Relaxed structures: Fm-3m AgCl(100) on Pnma PbCl2(001)

7 cells of AgCl(100) on 3 of PbCl2(001), with [01-3] along [1-10]; the film is strained by +1.4% and −4.4% in the plane and +1.9% along its normal. The learned potential PET-MAD placed the film on the substrate, for up to three pairs of terminations. DFT then relaxed up to 6 Å on each side of the interface, with the rest of the substrate held and the rest of the film rigid, and the same atoms of each slab alone.

The interface (56 Ag, 104 Cl and 24 Pb atoms), relaxed in r2SCAN+rVV10:
184
Lattice="4.524 7.5669 0 -9.048 7.5669 0 0 0 51.84" pbc="T T F"
Cl -5.657 7.47 6.542
Cl -1.133 7.47 6.542
Cl 3.391 7.47 6.542
Cl 1.132 2.604 7.196
Cl -3.392 10.171 7.196
Cl 1.132 10.171 7.196
Pb -3.395 5.754 7.298
Pb 1.129 5.754 7.298
Pb -3.395 13.321 7.298
Pb -1.131 1.765 8.73
Cl -1.134 4.725 8.734
Pb -5.655 9.331 8.73
Pb -1.131 9.331 8.73
Cl -5.658 12.292 8.734
Cl -1.134 12.292 8.734
Cl -7.916 7.31 9.52
Cl -3.392 7.31 9.52
Cl 1.132 7.31 9.52
Cl -3.392 3.644 11.132
Cl 1.133 3.644 11.132
Cl -3.392 11.211 11.132
Pb -5.655 5.584 11.711
Pb -1.131 5.584 11.711
Pb -5.655 13.151 11.711
Cl -1.131 1.077 11.909
Cl -5.655 8.643 11.909
Cl -1.131 8.643 11.909
Cl -3.393 6.49 13.267
Cl 1.131 6.49 13.267
Cl -3.393 14.057 13.267
Pb 1.131 1.983 13.464
Pb -3.393 9.55 13.464
Pb 1.131 9.55 13.464
Cl -1.131 3.947 14.057
Cl -5.655 11.514 14.057
Cl -1.131 11.514 14.057
Cl -5.655 7.73 15.647
Cl -1.131 7.73 15.647
Cl 3.393 7.73 15.647
Pb -3.393 5.766 16.239
Pb 1.131 5.766 16.239
Pb -3.393 13.333 16.239
Cl 1.131 2.707 16.436
Cl -3.393 10.274 16.436
Cl 1.131 10.274 16.436
Cl -5.655 4.86 17.794
Cl -1.131 4.86 17.794
Cl -5.655 12.427 17.794
Pb -1.131 1.801 17.992
Pb -5.655 9.367 17.992
Pb -1.131 9.367 17.992
Cl -7.906 7.403 18.574
Cl -3.414 7.399 18.588
Cl 1.143 7.407 18.597
Cl -3.374 3.553 20.084
Cl 1.144 3.605 20.199
Cl -3.418 11.121 20.178
Pb -5.62 5.594 20.795
Pb -1.187 5.598 20.796
Pb -5.671 13.136 20.809
Cl -1.162 8.547 20.934
Cl -1.054 0.965 20.97
Cl -5.684 8.581 20.978
Cl -3.439 6.44 22.419
Pb 1.175 9.468 22.392
Cl 1.142 6.423 22.517
Pb -7.841 9.515 22.515
Pb -3.363 9.523 22.486
Cl -3.312 13.956 22.458
Cl -1.232 3.816 22.954
Cl -1.082 11.281 22.977
Cl -5.655 11.365 23.028
Ag -2.526 13.331 25.027
Cl -1.279 7.566 25.199
Cl -6.369 8.527 25.162
Ag -1.972 4.873 25.336
Ag 1.309 6.734 25.281
Cl 1.869 9.487 25.428
Cl -5.069 14.153 25.5
Ag -3.844 7.968 25.591
Ag -0.639 10.246 25.635
Cl -3.268 10.672 25.579
Ag 0.042 1.548 25.702
Cl 0.631 4.092 25.697
Cl -4.52 5.365 25.747
Ag -5.791 11.503 25.718
Ag -1.301 7.354 28.116
Ag -6.456 8.42 28.106
Cl -1.974 4.706 28.25
Cl 1.286 6.891 28.206
Cl -3.849 8.004 28.345
Ag 1.963 9.58 28.262
Cl -2.641 13.393 28.263
Ag -5.215 13.843 28.269
Cl 0.017 1.453 28.396
Ag 0.617 4.216 28.416
Ag -4.578 5.251 28.416
Cl -0.639 10.034 28.353
Ag -3.204 10.721 28.353
Cl -5.844 11.088 28.359
Ag -0.004 1.429 31.111
Cl 0.642 4.131 31.111
Ag -1.943 4.672 31.111
Cl -4.528 5.212 31.111
Ag 1.289 6.834 31.111
Cl -1.296 7.374 31.111
Ag -3.881 7.915 31.111
Cl -6.467 8.455 31.111
Cl 1.935 9.536 31.111
Ag -0.65 10.077 31.111
Cl -3.235 10.617 31.111
Ag -5.82 11.158 31.111
Ag -2.589 13.32 31.111
Cl -5.174 13.86 31.111
Cl -0.004 1.429 33.915
Ag 0.642 4.131 33.915
Cl -1.943 4.672 33.915
Ag -4.528 5.212 33.915
Cl 1.289 6.834 33.915
Ag -1.296 7.374 33.915
Cl -3.881 7.915 33.915
Ag -6.467 8.455 33.915
Ag 1.935 9.536 33.915
Cl -0.65 10.077 33.915
Ag -3.235 10.617 33.915
Cl -5.82 11.158 33.915
Cl -2.589 13.32 33.915
Ag -5.174 13.86 33.915
Ag -0.004 1.429 36.718
Cl 0.642 4.131 36.718
Ag -1.943 4.672 36.718
Cl -4.528 5.212 36.718
Ag 1.289 6.834 36.718
Cl -1.296 7.374 36.718
Ag -3.881 7.915 36.718
Cl -6.467 8.455 36.718
Cl 1.935 9.536 36.718
Ag -0.65 10.077 36.718
Cl -3.235 10.617 36.718
Ag -5.82 11.158 36.718
Ag -2.589 13.32 36.718
Cl -5.174 13.86 36.718
Cl -0.004 1.429 39.522
Ag 0.642 4.131 39.522
Cl -1.943 4.672 39.522
Ag -4.528 5.212 39.522
Cl 1.289 6.834 39.522
Ag -1.296 7.374 39.522
Cl -3.881 7.915 39.522
Ag -6.467 8.455 39.522
Ag 1.935 9.536 39.522
Cl -0.65 10.077 39.522
Ag -3.235 10.617 39.522
Cl -5.82 11.158 39.522
Cl -2.589 13.32 39.522
Ag -5.174 13.86 39.522
Cl 0.659 4.146 42.276
Cl -4.511 5.227 42.276
Cl -1.28 7.389 42.276
Cl -6.45 8.47 42.276
Cl 1.952 9.551 42.276
Cl -3.219 10.632 42.276
Cl -5.158 13.875 42.276
Ag 0.01 1.439 42.444
Ag -1.928 4.681 42.444
Ag 1.303 6.843 42.444
Ag -3.867 7.924 42.444
Ag -0.636 10.086 42.444
Ag -5.806 11.167 42.444
Ag -2.575 13.329 42.444
Ag 0.649 4.146 45
Ag -4.521 5.227 45
Ag -1.29 7.389 45
Ag -6.46 8.47 45
Ag 1.941 9.551 45
Ag -3.229 10.632 45
Ag -5.168 13.875 45
Cl 0.005 1.449 45.258
Cl -1.934 4.692 45.258
Cl 1.298 6.854 45.258
Cl -3.873 7.935 45.258
Cl -0.641 10.097 45.258
Cl -5.811 11.178 45.258
Cl -2.58 13.339 45.258

The strained slab of Fm-3m AgCl(100) alone (56 Ag and 56 Cl atoms), relaxed in r2SCAN+rVV10:
112
Lattice="4.524 7.5669 0 -9.048 7.5669 0 0 0 33.6" pbc="T T F"
Cl 0.007 3.656 6.9
Cl -5.171 4.727 6.886
Cl 3.237 5.814 6.891
Cl -1.928 6.899 6.909
Cl -7.105 7.969 6.894
Cl 1.303 9.065 6.904
Cl -3.879 10.128 6.89
Ag -0.683 0.885 7.303
Ag -2.628 4.131 7.315
Ag 0.612 6.293 7.304
Ag -4.564 7.359 7.309
Ag -1.332 9.532 7.306
Ag -6.505 10.606 7.309
Ag -3.273 12.768 7.304
Ag 0.675 4.129 9.627
Ag -4.496 5.213 9.621
Ag -1.266 7.376 9.649
Ag -6.437 8.454 9.62
Ag 1.966 9.534 9.64
Ag -3.204 10.616 9.602
Ag -5.141 13.858 9.614
Cl 0.02 1.423 9.878
Cl -1.921 4.67 9.882
Cl 1.313 6.828 9.876
Cl -3.862 7.911 9.879
Cl -0.63 10.077 9.878
Cl -5.795 11.154 9.878
Cl -2.566 13.313 9.876
Ag 0.01 1.418 12.619
Cl 0.656 4.12 12.619
Ag -1.929 4.661 12.619
Cl -4.514 5.201 12.619
Ag 1.302 6.823 12.619
Cl -1.283 7.363 12.619
Ag -3.868 7.904 12.619
Cl -6.453 8.444 12.619
Cl 1.949 9.525 12.619
Ag -0.636 10.066 12.619
Cl -3.222 10.606 12.619
Ag -5.807 11.147 12.619
Ag -2.575 13.309 12.619
Cl -5.16 13.849 12.619
Cl 0.01 1.418 15.423
Ag 0.656 4.12 15.423
Cl -1.929 4.661 15.423
Ag -4.514 5.201 15.423
Cl 1.302 6.823 15.423
Ag -1.283 7.363 15.423
Cl -3.868 7.904 15.423
Ag -6.453 8.444 15.423
Ag 1.949 9.525 15.423
Cl -0.636 10.066 15.423
Ag -3.222 10.606 15.423
Cl -5.807 11.147 15.423
Cl -2.575 13.309 15.423
Ag -5.16 13.849 15.423
Ag 0.01 1.418 18.227
Cl 0.656 4.12 18.227
Ag -1.929 4.661 18.227
Cl -4.514 5.201 18.227
Ag 1.302 6.823 18.227
Cl -1.283 7.363 18.227
Ag -3.868 7.904 18.227
Cl -6.453 8.444 18.227
Cl 1.949 9.525 18.227
Ag -0.636 10.066 18.227
Cl -3.222 10.606 18.227
Ag -5.807 11.147 18.227
Ag -2.575 13.309 18.227
Cl -5.16 13.849 18.227
Cl 0.01 1.418 21.03
Ag 0.656 4.12 21.03
Cl -1.929 4.661 21.03
Ag -4.514 5.201 21.03
Cl 1.302 6.823 21.03
Ag -1.283 7.363 21.03
Cl -3.868 7.904 21.03
Ag -6.453 8.444 21.03
Ag 1.949 9.525 21.03
Cl -0.636 10.066 21.03
Ag -3.222 10.606 21.03
Cl -5.807 11.147 21.03
Cl -2.575 13.309 21.03
Ag -5.16 13.849 21.03
Cl 0.672 4.135 23.784
Cl -4.498 5.216 23.784
Cl -1.266 7.378 23.784
Cl -6.437 8.459 23.784
Cl 1.965 9.54 23.784
Cl -3.205 10.621 23.784
Cl -5.144 13.864 23.784
Ag 0.024 1.427 23.952
Ag -1.915 4.67 23.952
Ag 1.317 6.832 23.952
Ag -3.854 7.913 23.952
Ag -0.622 10.075 23.952
Ag -5.793 11.156 23.952
Ag -2.561 13.318 23.952
Ag 0.663 4.135 26.508
Ag -4.508 5.216 26.508
Ag -1.276 7.378 26.508
Ag -6.447 8.459 26.508
Ag 1.955 9.54 26.508
Ag -3.215 10.621 26.508
Ag -5.154 13.864 26.508
Cl 0.019 1.438 26.766
Cl -1.92 4.681 26.766
Cl 1.311 6.843 26.766
Cl -3.859 7.924 26.766
Cl -0.628 10.086 26.766
Cl -5.798 11.167 26.766
Cl -2.567 13.329 26.766
